Relaxed point defects in KYTe2 (R-3m)

Each is one defect in a periodic cell, named by the atoms that it adds and removes. Nearby atoms may have rearranged, and its site needn't be the most stable one. Unless it was free, the lattice is the bulk crystal's, which may come from another functional.

Sb in place of one Te atom (K12SbTe23Y12, charge +3), relaxed in r2SCAN+rVV10:
48
Lattice="-8.9285 2.5774 -8.1009 -2.2321 -9.021 -8.1009 -11.1607 1.2887 8.1009" pbc="T T T"
Te -13.111 -5.233 -13.549
Y -11.136 -3.106 -12.083
Sb -11.188 -5.989 -11.504
Te -6.844 -6.514 -10.408
Te -13.468 -2.462 -10.373
Te -8.866 -2.43 -10.336
K -17.798 -5.199 -8.148
K -13.473 -5.055 -8.054
K -8.93 -5.101 -8.062
K -11.185 -1.291 -8.088
Te -13.509 -0.124 -5.851
Te -8.863 -7.754 -5.774
Te -11.191 -3.903 -5.782
Te -6.642 -3.947 -5.764
Te -8.898 -0.136 -5.827
Te -15.742 -3.876 -5.711
Te -20.345 -3.911 -5.397
Y -11.308 0.908 -4.233
Y -6.56 0.971 -4.17
Y -11.143 -6.457 -4.065
Y -8.93 -2.69 -4.095
Y -4.496 -2.509 -4.053
Y -15.622 -6.443 -3.998
Y -6.731 -6.439 -3.978
Y -13.431 -2.68 -4.036
Y -15.624 1.272 -4.049
Y -17.828 -2.549 -3.894
Te -13.219 2.515 -2.413
Te -13.387 -5.202 -2.302
Te -8.948 -5.197 -2.305
Te -11.127 -1.38 -2.342
Te -15.577 -1.298 -2.296
Te -6.749 -1.335 -2.312
Te -2.238 -1.286 -2.329
Te -17.789 2.585 -2.323
K -13.307 0.097 -0.119
K -15.605 -3.903 -0.01
K -11.196 -3.907 0.032
K -6.831 -3.901 0.026
K -4.46 -0.065 -0.002
K -17.754 -0.033 0.014
K -20.055 3.78 -0.02
K -8.946 -0.059 0.061
Te -13.383 -2.275 2.186
Te -15.534 1.283 2.252
Te -11.156 1.363 2.313
Te -8.963 -2.635 2.387
Y -11.096 -1.139 4.053

Sb in place of one Te atom (K12SbTe23Y12, charge +2, atomic moments summing to 0.5 μB), relaxed in r2SCAN+rVV10:
48
Lattice="-8.9285 2.5774 -8.1009 -2.2321 -9.021 -8.1009 -11.1607 1.2887 8.1009" pbc="T T T"
Y -11.355 -3.438 -12.168
Sb -10.768 -6.218 -11.105
Te -6.691 -6.513 -10.41
Te -13.497 -2.51 -10.365
Te -8.985 -2.536 -10.409
K -17.847 -5.185 -8.115
K -13.429 -5.108 -8.076
K -8.889 -5.13 -8.076
K -11.169 -1.267 -8.076
K -8.948 2.568 -8.088
K -15.723 -1.344 -8.036
Te -8.941 -7.744 -5.776
Te -11.179 -3.868 -5.776
Te -6.687 -3.861 -5.765
Te -13.465 -0.042 -5.804
Te -4.46 -7.687 -5.722
Te -15.705 -3.869 -5.723
Te -8.888 -0.016 -5.726
Te -20.361 -4.026 -5.313
Y -11.282 1.218 -4.209
Y -11.164 -6.444 -4.055
Y -6.75 -6.429 -4.058
Y -8.943 -2.627 -4.06
Y -6.424 0.904 -4.068
Y -15.566 -6.455 -4.031
Y -13.409 -2.605 -4.04
Y -4.456 -2.572 -4.048
Y -15.656 1.291 -4.04
Y -17.843 -2.568 -3.913
Te -11.132 -1.238 -2.373
Te -13.331 2.579 -2.373
Te -13.38 -5.15 -2.313
Te -8.964 -5.172 -2.313
Te -6.69 -1.413 -2.261
Te -15.608 -1.277 -2.301
Te -2.233 -1.287 -2.326
Te -17.847 2.587 -2.314
K -13.312 0.048 -0.097
K -15.629 -3.86 -0.006
K -11.183 -3.843 -0.012
K -8.906 -0.054 0.024
K -17.853 -0.004 -0.004
K -4.449 -0.015 0.027
Te -13.379 -2.416 2.238
Te -15.476 1.221 2.241
Te -11.133 1.305 2.309
Te -8.973 -2.642 2.381
Y -11.144 -1.231 4.07
